Relaxed crystal structures

Cu3PdO4 (C2/c), relaxed in r2SCAN:
{"group": "C2/c", "cell": {"a": 8.304, "b": 8.318, "c": 6.693, "beta": 129.21}, "sites": [["Pd", "4a", 0, 0, 0], ["Cu", "4b", 0, 0.5, 0], ["Cu", "4c", 0.25, 0.25, 0], ["Cu", "4d", 0.25, 0.25, 0.5], ["O", "4e", 0, 0.1317, 0.25], ["O", "4e", 0, 0.6221, 0.25], ["O", "8f", 0.2572, 0.8683, 0.2561]]}
